Relaxed point defects in OsSbS (P21/c)

Each is one defect in a periodic cell, named by the atoms that it adds and removes. Nearby atoms may have rearranged, and its site needn't be the most stable one. Unless it was free, the lattice is the bulk crystal's, which may come from another functional.

One S vacancy (Os24S23Sb24, charge +4), loosely relaxed in r2SCAN+rVV10:
71
Lattice="1.6249 0 11.6005 8.5231 -6.1481 -5.7751 8.5231 6.1481 -5.7751" pbc="T T T"
S 11.441 0.817 -7.617
Os 13.598 -0.091 -7.521
S 13.007 -2.218 -6.867
Os 10.819 2.983 -6.903
Os 10.897 -3.183 -6.821
Sb 9.742 -0.796 -6.538
Sb 15.979 -0.806 -6.488
Sb 13.549 0.815 -5.026
Os 12.316 -2.959 -4.768
S 10.291 2.256 -4.727
Os 12.45 3.149 -4.628
Os 9.679 0.04 -4.029
Os 15.893 0.1 -4.004
S 11.877 -0.782 -3.871
Sb 8.549 -2.256 -3.582
Sb 8.576 3.851 -3.631
Sb 12.304 -3.848 -2.211
Sb 6.17 2.264 -2.157
Sb 6.155 -3.869 -2.139
Sb 12.379 2.28 -2.127
S 2.91 0.779 -1.865
S 9.144 -5.357 -1.808
S 9.161 0.809 -1.821
S 15.376 0.815 -1.811
Os 5.079 -0.071 -1.742
Os 11.307 -0.087 -1.719
Os 17.52 -0.094 -1.707
Os 8.53 -3.161 -1.123
Os 8.528 2.992 -1.135
S 4.449 -2.266 -1.042
S 10.664 -2.247 -1.002
S 10.677 3.877 -1.007
Sb 1.205 -0.806 -0.703
Sb 7.444 -0.796 -0.722
Sb 13.676 -0.788 -0.696
Sb 4.959 0.789 0.76
Sb 11.228 0.813 0.781
Sb 17.516 0.802 0.808
S 7.991 2.259 1.049
S 8.017 -3.881 1.09
S 14.226 2.268 1.079
Os 10.184 -2.986 1.198
Os 10.146 3.165 1.176
Os 1.149 -0.011 1.837
Os 7.351 0.096 1.765
Os 13.61 0.087 1.819
S 3.295 -0.848 1.87
S 9.51 -0.799 1.87
S 15.767 -0.798 1.883
S 9.523 5.342 1.879
Sb 6.297 -2.277 2.179
Sb 12.539 -2.252 2.154
Sb 6.281 3.857 2.152
Sb 12.52 3.871 2.201
Sb 10.096 -3.876 3.732
Sb 10.065 2.283 3.665
Os 2.773 -0.082 4.035
S 6.844 0.813 3.958
Os 8.997 -0.092 4.068
Os 6.187 2.984 4.638
Os 6.23 -3.16 4.671
S 8.37 -2.256 4.775
S 8.334 3.888 4.762
Sb 5.141 -0.801 5.06
Sb 2.705 0.797 6.535
Sb 8.917 0.8 6.563
S 5.702 2.258 6.846
Os 7.871 -2.998 6.966
Os 7.844 3.159 6.952
Os 5.062 0.085 7.566
S 7.215 -0.812 7.665

One S vacancy (Os24S23Sb24, charge -4), loosely relaxed in r2SCAN+rVV10:
71
Lattice="1.6249 0 11.6005 8.5231 -6.1481 -5.7751 8.5231 6.1481 -5.7751" pbc="T T T"
S 11.455 0.821 -7.621
Os 13.618 -0.063 -7.519
Os 10.794 -3.147 -7.057
Os 10.813 3.005 -6.915
S 12.943 -2.276 -6.804
Sb 9.736 -0.846 -6.504
Sb 15.955 -0.808 -6.483
Sb 13.524 0.804 -5.025
S 10.309 2.258 -4.725
Os 12.562 -2.924 -4.58
Os 12.46 3.168 -4.621
Os 9.682 0.096 -4.026
Os 15.892 0.088 -3.997
S 11.827 -0.824 -3.914
Sb 8.842 -2.543 -3.783
Sb 8.588 3.879 -3.618
Sb 6.176 -3.854 -2.162
Sb 12.301 -3.857 -2.2
Sb 6.123 2.298 -2.127
Sb 12.368 2.264 -2.132
S 2.905 0.839 -1.854
S 9.141 -5.341 -1.805
S 9.132 0.794 -1.848
S 15.367 0.814 -1.804
Os 5.072 -0.077 -1.726
Os 11.303 -0.081 -1.711
Os 17.521 -0.082 -1.692
Os 8.499 -3.169 -1.096
Os 8.503 2.984 -1.126
S 10.64 -2.264 -1.008
S 4.445 -2.25 -1.038
S 10.665 3.873 -1.021
Sb 7.437 -0.818 -0.754
Sb 1.229 -0.76 -0.711
Sb 13.654 -0.813 -0.702
Sb 4.966 0.847 0.742
Sb 11.22 0.797 0.77
S 7.987 -3.875 1.073
S 8 2.261 1.066
S 14.224 2.273 1.097
Os 10.14 -2.992 1.195
Os 10.165 3.154 1.19
Os 7.357 0.088 1.748
Os 1.133 0.029 1.816
Os 13.588 0.092 1.776
S 3.289 -0.811 1.867
S 9.506 -0.815 1.889
S 15.752 -0.803 1.891
S 9.524 5.34 1.885
Sb 6.292 -2.261 2.179
Sb 12.512 -2.254 2.178
Sb 6.296 3.885 2.18
Sb 12.525 3.88 2.195
Sb 10.076 -3.873 3.715
Sb 10.073 2.274 3.679
S 6.832 0.82 3.947
Os 2.778 -0.085 4.075
Os 8.999 -0.073 4.086
Os 6.183 -3.161 4.649
Os 6.199 2.98 4.662
S 8.358 -2.26 4.786
S 8.351 3.876 4.772
Sb 5.14 -0.795 5.067
Sb 8.991 -5.307 6.572
Sb 2.71 0.817 6.554
Sb 8.935 0.776 6.587
S 5.699 2.259 6.852
Os 7.824 -2.98 6.977
Os 7.854 3.149 6.989
Os 5.075 0.074 7.548
S 7.243 -0.833 7.682

One S vacancy (Os24S23Sb24, charge +1, atomic moments summing to 2.7 μB), loosely relaxed in r2SCAN+rVV10:
71
Lattice="1.6249 0 11.6005 8.5231 -6.1481 -5.7751 8.5231 6.1481 -5.7751" pbc="T T T"
S 11.447 0.818 -7.625
Os 13.606 -0.072 -7.523
Os 10.823 -3.159 -6.942
Os 10.818 2.99 -6.909
S 12.975 -2.254 -6.828
Sb 9.738 -0.809 -6.53
Sb 15.959 -0.807 -6.489
Sb 13.535 0.813 -5.034
S 10.292 2.262 -4.728
Os 12.42 -2.954 -4.635
Os 12.452 3.155 -4.622
Os 9.684 0.07 -4.031
Os 15.886 0.088 -4.005
S 11.85 -0.792 -3.9
Sb 8.697 -2.389 -3.685
Sb 8.579 3.862 -3.627
Sb 6.168 -3.867 -2.151
Sb 12.307 -3.859 -2.18
Sb 6.141 2.283 -2.145
Sb 12.375 2.275 -2.128
S 9.145 -5.356 -1.795
S 2.917 0.813 -1.845
S 9.146 0.804 -1.839
S 15.374 0.814 -1.809
Os 5.075 -0.075 -1.734
Os 11.303 -0.081 -1.721
Os 17.523 -0.087 -1.703
Os 8.526 -3.167 -1.117
Os 8.516 2.99 -1.131
S 4.45 -2.261 -1.041
S 10.666 -2.251 -0.997
S 10.669 3.874 -1.013
Sb 1.217 -0.788 -0.704
Sb 7.447 -0.808 -0.741
Sb 13.669 -0.798 -0.705
Sb 4.964 0.817 0.761
Sb 11.225 0.807 0.772
Sb 17.509 0.809 0.802
S 8.008 -3.879 1.083
S 7.994 2.256 1.056
S 14.229 2.273 1.087
Os 10.17 -2.983 1.199
Os 10.151 3.158 1.175
Os 1.136 0.008 1.836
Os 7.354 0.086 1.759
Os 13.597 0.09 1.791
S 3.293 -0.833 1.878
S 9.513 -0.806 1.874
S 15.757 -0.798 1.887
S 9.516 5.337 1.88
Sb 6.28 3.867 2.15
Sb 6.293 -2.275 2.175
Sb 12.544 -2.258 2.184
Sb 12.517 3.879 2.201
Sb 10.079 -3.878 3.715
Sb 10.07 2.28 3.668
S 6.84 0.813 3.953
Os 2.772 -0.086 4.06
Os 8.998 -0.084 4.071
Os 6.198 2.983 4.64
Os 6.217 -3.155 4.667
S 8.359 -2.255 4.772
S 8.346 3.887 4.759
Sb 5.143 -0.796 5.072
Sb 2.705 0.803 6.551
Sb 8.921 0.792 6.574
S 5.702 2.261 6.846
Os 7.862 -2.99 6.962
Os 7.849 3.158 6.952
Os 5.067 0.086 7.568
S 7.229 -0.821 7.679

One S vacancy (Os24S23Sb24, charge +3, atomic moments summing to 0.9 μB), loosely relaxed in r2SCAN+rVV10:
71
Lattice="1.6249 0 11.6005 8.5231 -6.1481 -5.7751 8.5231 6.1481 -5.7751" pbc="T T T"
S 11.44 0.813 -7.612
Os 13.597 -0.094 -7.521
S 12.997 -2.225 -6.85
Os 10.816 2.98 -6.909
Os 10.887 -3.198 -6.849
Sb 9.745 -0.811 -6.515
Sb 15.974 -0.806 -6.488
Sb 13.546 0.817 -5.031
Os 12.335 -2.945 -4.728
S 10.296 2.265 -4.726
Os 12.46 3.149 -4.62
Os 9.688 0.061 -4.019
Os 15.891 0.097 -4.007
S 11.867 -0.769 -3.883
Sb 8.582 -2.273 -3.605
Sb 8.579 3.857 -3.63
Sb 12.305 -3.848 -2.202
Sb 6.165 2.265 -2.155
Sb 6.158 -3.871 -2.143
Sb 12.381 2.28 -2.124
S 2.925 0.781 -1.866
S 9.145 -5.355 -1.809
S 9.156 0.808 -1.819
S 15.378 0.813 -1.811
Os 5.079 -0.081 -1.749
Os 11.308 -0.08 -1.716
Os 17.524 -0.091 -1.704
Os 8.53 -3.161 -1.128
Os 8.524 2.992 -1.134
S 4.447 -2.27 -1.04
S 10.666 -2.244 -1
S 10.675 3.877 -1.008
Sb 1.21 -0.803 -0.705
Sb 7.441 -0.799 -0.72
Sb 13.674 -0.789 -0.696
Sb 4.943 0.794 0.748
Sb 11.225 0.81 0.78
Sb 17.514 0.805 0.804
S 8.012 -3.879 1.082
S 7.99 2.261 1.052
S 14.229 2.267 1.084
Os 10.175 -2.985 1.195
Os 10.147 3.163 1.177
Os 1.141 -0.003 1.832
Os 7.35 0.098 1.765
Os 13.603 0.084 1.813
S 3.292 -0.848 1.867
S 9.506 -0.801 1.874
S 15.761 -0.799 1.881
S 9.521 5.341 1.88
Sb 6.28 3.86 2.15
Sb 6.3 -2.273 2.181
Sb 12.531 -2.253 2.176
Sb 12.519 3.872 2.199
Sb 10.095 -3.877 3.713
Sb 10.065 2.276 3.664
Os 2.774 -0.084 4.037
S 6.846 0.815 3.958
Os 8.998 -0.095 4.074
Os 6.188 2.986 4.638
Os 6.229 -3.161 4.671
S 8.371 -2.259 4.773
S 8.337 3.888 4.759
Sb 5.144 -0.8 5.059
Sb 2.705 0.798 6.536
Sb 8.923 0.798 6.565
S 5.701 2.261 6.849
Os 7.872 -2.996 6.967
Os 7.846 3.16 6.951
Os 5.063 0.082 7.56
S 7.218 -0.814 7.659

One interstitial Os atom (Os25S24Sb24, charge +2), relaxed in r2SCAN+rVV10:
73
Lattice="1.6249 0 11.6005 8.5231 -6.1481 -5.7751 8.5231 6.1481 -5.7751" pbc="T T T"
S 11.407 0.814 -7.637
Os 13.539 -0.085 -7.547
Os 10.785 -3.183 -6.927
Os 10.806 2.982 -6.926
S 12.901 -2.299 -6.848
Sb 15.627 -0.994 -6.47
Sb 9.727 -0.821 -6.51
Sb 13.487 0.797 -5.046
S 10.284 -3.895 -4.725
S 10.301 2.26 -4.721
Os 12.439 -2.996 -4.632
Os 12.46 3.147 -4.642
Os 15.837 0.042 -4.008
Os 9.667 0.082 -4.025
S 11.808 -0.829 -3.933
Sb 8.596 -2.278 -3.622
Sb 8.6 3.871 -3.614
Sb 6.132 2.24 -2.158
Sb 12.445 2.21 -2.178
Sb 6.157 -3.887 -2.146
Sb 12.405 -3.854 -2.141
S 2.917 0.794 -1.852
S 9.318 -5.239 -1.802
S 9.14 0.791 -1.845
S 15.375 0.798 -1.804
Os 5.079 -0.099 -1.742
Os 11.313 -0.088 -1.731
Os 17.538 -0.105 -1.686
Os 8.535 -3.149 -1.13
S 4.445 -2.275 -1.054
Os 8.517 2.966 -1.12
S 10.734 3.791 -1.069
S 10.671 -2.229 -1.024
Sb 1.237 -0.808 -0.717
Sb 7.429 -0.813 -0.718
Sb 13.674 -0.814 -0.705
Os 9.48 5.451 -0.021
Sb 4.989 0.79 0.735
Sb 11.225 0.759 0.769
Sb 17.457 0.804 0.817
S 8.004 -3.889 1.062
S 7.984 2.205 1.072
S 14.221 2.257 1.076
Os 10.154 -2.946 1.166
Os 10.15 3.123 1.193
S 3.314 -0.826 1.812
Os 1.136 0.074 1.763
Os 7.358 0.082 1.769
Os 13.578 0.078 1.773
S 9.503 -0.814 1.883
S 15.726 -0.816 1.874
S 9.362 5.091 2.122
Sb 6.3 -2.288 2.169
Sb 12.514 -2.27 2.196
Sb 6.251 3.832 2.194
Sb 12.531 3.875 2.189
Sb 10.057 -3.876 3.644
Sb 10.085 2.227 3.703
Os 2.902 -0.075 3.95
S 6.853 0.8 3.973
Os 8.998 -0.099 4.072
Os 6.233 -3.18 4.657
Os 6.229 2.983 4.673
S 8.374 -2.279 4.773
S 8.378 3.856 4.816
Sb 5.177 -0.821 5.076
Sb 2.828 0.943 6.479
Sb 8.924 0.783 6.566
S 5.719 2.258 6.873
Os 7.858 -3 6.966
Os 7.863 3.154 6.981
Os 5.089 0.074 7.563
S 7.229 -0.829 7.667

One interstitial Os atom (Os25S24Sb24, charge +4), loosely relaxed in r2SCAN+rVV10:
73
Lattice="1.6249 0 11.6005 8.5231 -6.1481 -5.7751 8.5231 6.1481 -5.7751" pbc="T T T"
S 11.461 0.798 -7.596
Os 13.605 -0.101 -7.498
Os 10.815 -3.168 -6.908
Os 10.8 2.969 -6.928
S 12.967 -2.271 -6.798
Sb 9.725 -0.818 -6.544
Sb 15.959 -0.764 -6.502
Sb 13.509 0.793 -5.018
S 10.282 2.273 -4.765
S 10.286 -3.891 -4.724
Os 12.43 -2.986 -4.606
Os 12.433 3.15 -4.622
Os 9.626 0.088 -4.026
Os 15.883 0.068 -3.995
S 11.792 -0.811 -3.911
Sb 8.577 3.906 -3.673
Sb 8.597 -2.299 -3.602
Sb 14.702 -2.203 -3.53
Sb 6.118 2.268 -2.158
Sb 6.147 -3.905 -2.148
Sb 12.355 -3.885 -2.121
S 9.282 1.044 -2.067
Sb 12.404 2.289 -2.141
S 9.154 -5.349 -1.837
S 2.913 0.814 -1.841
S 15.38 0.804 -1.794
Os 5.059 -0.099 -1.733
Os 11.309 -0.068 -1.685
Os 17.521 -0.105 -1.707
Os 8.507 -3.21 -1.114
Os 8.505 2.995 -1.149
S 4.414 -2.28 -1.049
S 10.66 -2.287 -1.007
S 10.672 3.941 -1.032
Sb 7.308 -0.964 -0.704
Sb 1.219 -0.799 -0.742
Sb 13.694 -0.812 -0.666
Os 9.141 0.709 0.118
Sb 4.974 0.801 0.756
Sb 17.457 0.797 0.783
Sb 11.561 0.963 0.754
S 7.987 -3.922 1.076
S 14.28 2.275 1.125
S 7.942 2.431 1.07
Os 10.162 3.164 1.144
Os 10.133 -3.011 1.188
Os 1.143 0.087 1.752
Os 13.648 0.068 1.831
S 9.396 -0.929 1.873
S 3.289 -0.816 1.852
S 15.778 -0.833 1.909
Os 7.275 0.036 1.871
S 9.544 5.343 1.898
Sb 6.256 -2.322 2.198
Sb 12.519 -2.29 2.199
Sb 12.537 3.886 2.212
Sb 10.074 -3.892 3.676
Sb 10.061 2.263 3.667
Os 8.977 -0.102 4.037
S 6.806 0.789 4.018
Os 2.772 -0.102 4.054
Os 6.223 -3.169 4.685
Os 6.192 2.984 4.684
S 8.382 -2.288 4.79
S 8.357 3.868 4.762
Sb 5.132 -0.819 5.096
Sb 2.712 0.796 6.541
Sb 8.889 0.785 6.536
S 5.692 2.251 6.875
Os 7.871 -2.989 6.974
Os 7.851 3.147 6.959
Os 5.06 0.08 7.569
S 7.214 -0.82 7.673

One interstitial Os atom (Os25S24Sb24, charge -2), loosely relaxed in r2SCAN+rVV10:
73
Lattice="1.6249 0 11.6005 8.5231 -6.1481 -5.7751 8.5231 6.1481 -5.7751" pbc="T T T"
S 11.442 0.801 -7.623
Os 13.611 -0.092 -7.509
Os 10.81 -3.167 -6.911
Os 10.803 2.975 -6.882
S 12.966 -2.272 -6.82
Sb 9.742 -0.805 -6.511
Sb 15.957 -0.81 -6.493
Sb 13.535 0.795 -5.05
S 10.298 -3.881 -4.711
S 10.292 2.264 -4.707
Os 12.454 -2.985 -4.62
Os 12.461 3.163 -4.642
Os 9.663 0.079 -4.025
Os 15.879 0.086 -4.009
S 11.815 -0.83 -3.937
Sb 8.603 -2.268 -3.612
Sb 8.585 3.871 -3.606
Sb 12.45 2.136 -2.274
Sb 6.158 -3.881 -2.151
Sb 12.379 -3.867 -2.131
Sb 6.136 2.261 -2.144
S 9.143 -5.333 -1.823
Os 11.3 -0.129 -1.751
S 2.926 0.826 -1.815
S 9.152 0.805 -1.822
S 15.394 0.802 -1.82
Os 5.077 -0.088 -1.731
Os 17.535 -0.093 -1.7
Os 8.514 -3.165 -1.126
Os 8.45 2.978 -1.14
S 10.609 3.899 -1.11
S 4.449 -2.274 -1.046
S 10.66 -2.272 -1.012
Sb 1.205 -0.801 -0.7
Sb 7.444 -0.804 -0.715
Sb 13.661 -0.813 -0.693
Os 12.46 3.077 0.073
Sb 5.002 0.802 0.754
Sb 11.248 0.831 0.758
Sb 17.459 0.798 0.785
S 7.992 -3.884 1.065
S 14.306 2.206 1.139
S 7.952 2.275 1.093
Os 10.146 -3.001 1.179
Os 10.037 3.205 1.28
Os 13.607 0.035 1.811
Os 1.133 0.086 1.754
Os 7.352 0.082 1.767
S 3.302 -0.806 1.863
S 9.496 -0.84 1.891
S 15.753 -0.828 1.895
S 9.497 5.342 1.883
Sb 6.294 -2.254 2.169
Sb 12.511 -2.288 2.199
Sb 6.284 3.877 2.174
Sb 12.413 4.032 2.372
Sb 10.086 -3.886 3.666
Sb 10.071 2.249 3.675
Os 2.769 -0.047 4.031
S 6.87 0.834 3.951
Os 9.016 -0.089 4.076
Os 6.345 -3.204 4.565
Os 6.221 2.995 4.661
S 8.424 -2.279 4.75
S 8.374 3.879 4.778
Sb 5.12 -0.838 5.09
Sb 2.705 0.808 6.531
Sb 8.92 0.793 6.56
S 5.706 2.267 6.854
Os 7.908 -2.992 6.975
Os 7.854 3.156 6.968
Os 5.061 0.13 7.598
S 7.204 -0.815 7.663

One interstitial Os atom (Os25S24Sb24, charge -4), loosely relaxed in r2SCAN+rVV10:
73
Lattice="1.6249 0 11.6005 8.5231 -6.1481 -5.7751 8.5231 6.1481 -5.7751" pbc="T T T"
S 11.401 0.815 -7.64
Os 13.52 -0.085 -7.541
Os 10.763 -3.169 -6.938
Os 10.836 2.983 -6.906
S 12.892 -2.278 -6.843
Sb 15.71 -0.902 -6.525
Sb 9.714 -0.822 -6.512
Sb 13.499 0.796 -5.037
S 10.284 -3.908 -4.73
S 10.309 2.26 -4.727
Os 12.443 -2.993 -4.633
Os 12.475 3.141 -4.627
Os 15.801 0.086 -4.057
Os 9.655 0.071 -4.04
S 11.808 -0.836 -3.923
Sb 8.577 3.894 -3.664
Sb 8.597 -2.292 -3.611
Sb 12.386 -3.895 -2.15
Sb 12.399 2.24 -2.151
Sb 6.082 2.251 -2.174
Sb 6.149 -3.892 -2.145
S 2.902 0.793 -1.868
S 9.105 0.824 -1.878
S 15.352 0.772 -1.858
S 9.11 -5.393 -1.757
Os 5.074 -0.098 -1.745
Os 11.294 -0.096 -1.739
Os 17.483 -0.114 -1.606
Os 8.362 2.963 -1.306
Os 8.497 -3.138 -1.118
S 4.456 -2.272 -1.04
S 10.646 -2.247 -1.028
S 10.645 3.762 -1.025
Sb 1.222 -0.823 -0.723
Sb 7.437 -0.792 -0.726
Sb 13.655 -0.811 -0.736
Os 9.543 5.386 0.09
Sb 5.005 0.8 0.733
Sb 11.224 0.776 0.774
Sb 17.443 0.795 0.833
S 8.078 2.279 1.034
S 7.993 -3.909 1.056
S 14.24 2.244 1.082
Os 10.143 -2.955 1.177
Os 10.292 3.058 1.389
Os 1.138 0.072 1.659
S 3.314 -0.8 1.827
Os 7.356 0.079 1.76
Os 13.556 0.064 1.76
S 9.498 -0.814 1.892
S 15.712 -0.82 1.876
Sb 6.335 3.832 2.137
Sb 6.302 -2.284 2.173
Sb 12.491 -2.269 2.188
Sb 12.581 3.887 2.194
S 9.955 5.22 2.28
Sb 10.032 -3.909 3.655
Sb 10.086 2.227 3.745
Os 2.938 -0.107 3.984
S 6.841 0.802 3.956
Os 8.988 -0.105 4.095
Os 6.201 2.983 4.645
Os 6.221 -3.187 4.657
S 8.358 -2.291 4.768
S 8.345 3.881 4.798
Sb 5.151 -0.841 5.075
Sb 2.819 0.934 6.46
Sb 8.915 0.8 6.568
S 5.693 2.273 6.851
Os 7.869 -2.998 6.978
Os 7.821 3.155 6.953
Os 5.116 0.1 7.551
S 7.232 -0.824 7.662

One interstitial Os atom (Os25S24Sb24, charge +1, atomic moments summing to 0.9 μB), relaxed in r2SCAN+rVV10:
73
Lattice="1.6249 0 11.6005 8.5231 -6.1481 -5.7751 8.5231 6.1481 -5.7751" pbc="T T T"
S 11.403 0.814 -7.64
Os 13.531 -0.089 -7.541
Os 10.782 -3.184 -6.924
Os 10.805 2.984 -6.929
S 12.899 -2.301 -6.845
Sb 15.618 -1 -6.457
Sb 9.726 -0.821 -6.512
Sb 13.492 0.804 -5.041
S 10.285 -3.897 -4.723
S 10.3 2.26 -4.725
Os 12.441 -2.995 -4.629
Os 12.457 3.149 -4.643
Os 15.827 0.046 -4.022
Os 9.665 0.079 -4.027
S 11.811 -0.828 -3.933
Sb 8.596 -2.279 -3.619
Sb 8.597 3.869 -3.611
Sb 6.13 2.237 -2.159
Sb 12.441 2.208 -2.18
Sb 6.156 -3.892 -2.145
Sb 12.41 -3.853 -2.142
S 9.322 -5.239 -1.801
S 2.915 0.789 -1.848
S 9.14 0.788 -1.843
S 15.365 0.787 -1.816
Os 5.08 -0.101 -1.744
Os 11.311 -0.095 -1.732
Os 17.513 -0.097 -1.624
Os 8.534 -3.148 -1.128
S 4.443 -2.276 -1.055
Os 8.509 2.944 -1.127
S 10.726 3.791 -1.073
S 10.671 -2.234 -1.021
Sb 1.228 -0.81 -0.716
Sb 7.429 -0.812 -0.716
Sb 13.673 -0.814 -0.709
Os 9.463 5.441 -0.067
Sb 4.994 0.793 0.734
Sb 11.225 0.761 0.765
Sb 17.453 0.802 0.831
S 8.008 -3.9 1.063
S 7.992 2.216 1.082
S 14.223 2.255 1.073
Os 10.156 -2.953 1.172
Os 10.159 3.116 1.176
S 3.317 -0.822 1.808
Os 1.138 0.072 1.765
Os 7.358 0.078 1.77
Os 13.577 0.076 1.77
S 9.506 -0.815 1.883
S 15.724 -0.82 1.883
S 9.493 5.169 2.129
Sb 6.303 -2.292 2.165
Sb 12.512 -2.273 2.198
Sb 6.271 3.838 2.193
Sb 12.528 3.874 2.18
Sb 10.05 -3.887 3.656
Sb 10.077 2.242 3.692
Os 2.91 -0.066 3.939
S 6.853 0.799 3.972
Os 9 -0.094 4.07
Os 6.227 -3.178 4.653
Os 6.226 2.98 4.674
S 8.37 -2.277 4.772
S 8.368 3.869 4.816
Sb 5.174 -0.822 5.073
Sb 2.811 0.924 6.486
Sb 8.924 0.786 6.564
S 5.713 2.257 6.873
Os 7.858 -2.997 6.969
Os 7.859 3.15 6.981
Os 5.087 0.075 7.561
S 7.227 -0.829 7.664

One interstitial Os atom (Os25S24Sb24, charge -1, atomic moments summing to 0.9 μB), loosely relaxed in r2SCAN+rVV10:
73
Lattice="1.6249 0 11.6005 8.5231 -6.1481 -5.7751 8.5231 6.1481 -5.7751" pbc="T T T"
S 11.448 0.807 -7.63
Os 13.609 -0.094 -7.517
Os 10.811 -3.163 -6.908
Os 10.805 2.975 -6.88
S 12.968 -2.271 -6.821
Sb 9.745 -0.8 -6.513
Sb 15.956 -0.808 -6.499
Sb 13.531 0.79 -5.054
S 10.296 -3.88 -4.71
S 10.294 2.26 -4.706
Os 12.453 -2.986 -4.622
Os 12.46 3.162 -4.636
Os 9.661 0.078 -4.024
Os 15.879 0.087 -4.012
S 11.812 -0.832 -3.94
Sb 8.595 -2.267 -3.612
Sb 8.592 3.868 -3.606
Sb 12.472 2.12 -2.272
Sb 6.148 -3.878 -2.152
Sb 12.378 -3.869 -2.132
Sb 6.142 2.26 -2.145
S 9.137 -5.329 -1.825
Os 11.302 -0.132 -1.751
S 2.928 0.831 -1.81
S 9.156 0.807 -1.824
S 15.401 0.785 -1.829
Os 5.077 -0.087 -1.731
Os 17.536 -0.094 -1.697
Os 8.509 -3.163 -1.129
Os 8.472 2.977 -1.143
S 4.447 -2.271 -1.043
S 10.658 -2.275 -1.015
S 10.601 3.945 -1.023
Sb 1.209 -0.796 -0.693
Sb 7.444 -0.801 -0.716
Sb 13.659 -0.829 -0.7
Os 12.463 3.085 0.096
Sb 5.001 0.799 0.757
Sb 11.243 0.823 0.759
Sb 17.462 0.794 0.791
S 14.326 2.141 1.016
S 7.988 -3.883 1.062
S 7.957 2.268 1.082
Os 10.143 -2.996 1.181
Os 10.037 3.223 1.281
Os 13.614 0.04 1.794
Os 1.135 0.088 1.761
Os 7.358 0.086 1.769
S 3.298 -0.808 1.867
S 9.501 -0.835 1.891
S 15.76 -0.831 1.896
S 9.491 5.356 1.89
Sb 6.294 -2.254 2.161
Sb 12.512 -2.287 2.2
Sb 6.286 3.875 2.17
Sb 12.384 4.058 2.389
Sb 10.086 -3.885 3.668
Sb 10.071 2.25 3.682
Os 2.764 -0.05 4.041
S 6.867 0.828 3.95
Os 9.012 -0.093 4.075
Os 6.349 -3.223 4.572
Os 6.224 2.989 4.659
S 8.42 -2.27 4.761
S 8.378 3.875 4.781
Sb 5.125 -0.828 5.088
Sb 2.705 0.818 6.533
Sb 8.918 0.792 6.561
S 5.707 2.27 6.855
Os 7.88 -2.992 6.972
Os 7.856 3.155 6.97
Os 5.058 0.136 7.6
S 7.197 -0.817 7.665

One interstitial Os atom (Os25S24Sb24, charge -3, atomic moments summing to 0.9 μB), loosely relaxed in r2SCAN+rVV10:
73
Lattice="1.6249 0 11.6005 8.5231 -6.1481 -5.7751 8.5231 6.1481 -5.7751" pbc="T T T"
S 11.401 0.815 -7.641
Os 13.522 -0.086 -7.54
Os 10.772 -3.173 -6.934
Os 10.812 2.987 -6.923
S 12.905 -2.283 -6.84
Sb 15.708 -0.905 -6.503
Sb 9.717 -0.822 -6.514
Sb 13.499 0.798 -5.039
S 10.284 -3.908 -4.729
S 10.303 2.26 -4.73
Os 12.442 -2.995 -4.632
Os 12.469 3.14 -4.639
Os 9.654 0.073 -4.039
Os 15.805 0.094 -4.049
S 11.807 -0.835 -3.931
Sb 8.593 -2.289 -3.615
Sb 8.59 3.885 -3.635
Sb 12.413 2.23 -2.163
Sb 6.118 2.252 -2.158
Sb 6.146 -3.889 -2.145
Sb 12.387 -3.888 -2.148
S 2.905 0.79 -1.863
S 9.127 0.808 -1.856
S 15.358 0.775 -1.851
S 9.116 -5.379 -1.765
Os 5.079 -0.094 -1.745
Os 11.307 -0.103 -1.748
Os 17.489 -0.117 -1.609
Os 8.441 2.953 -1.215
Os 8.501 -3.137 -1.125
S 4.442 -2.269 -1.053
S 10.687 3.807 -1.061
S 10.652 -2.247 -1.032
Sb 1.218 -0.818 -0.716
Sb 7.435 -0.802 -0.719
Sb 13.664 -0.809 -0.728
Os 9.542 5.419 0.075
Sb 4.996 0.793 0.736
Sb 11.22 0.758 0.76
Sb 17.444 0.798 0.832
S 7.997 -3.904 1.053
S 14.228 2.248 1.08
S 8.007 2.251 1.076
Os 10.148 -2.95 1.173
Os 10.213 3.037 1.281
Os 1.141 0.071 1.684
S 3.316 -0.807 1.816
Os 7.348 0.073 1.77
Os 13.558 0.067 1.765
S 9.494 -0.819 1.89
S 15.716 -0.816 1.88
Sb 6.3 -2.293 2.17
Sb 12.498 -2.27 2.193
Sb 6.309 3.856 2.161
Sb 12.531 3.892 2.178
S 9.932 5.207 2.263
Sb 10.038 -3.908 3.652
Sb 10.075 2.23 3.706
Os 2.933 -0.104 3.971
S 6.84 0.799 3.966
Os 8.989 -0.103 4.087
Os 6.224 -3.186 4.656
Os 6.205 2.982 4.66
S 8.362 -2.289 4.771
S 8.348 3.876 4.802
Sb 5.158 -0.84 5.073
Sb 2.827 0.947 6.455
Sb 8.918 0.797 6.567
S 5.706 2.268 6.864
Os 7.86 -2.996 6.977
Os 7.842 3.154 6.97
Os 5.108 0.098 7.552
S 7.228 -0.823 7.66
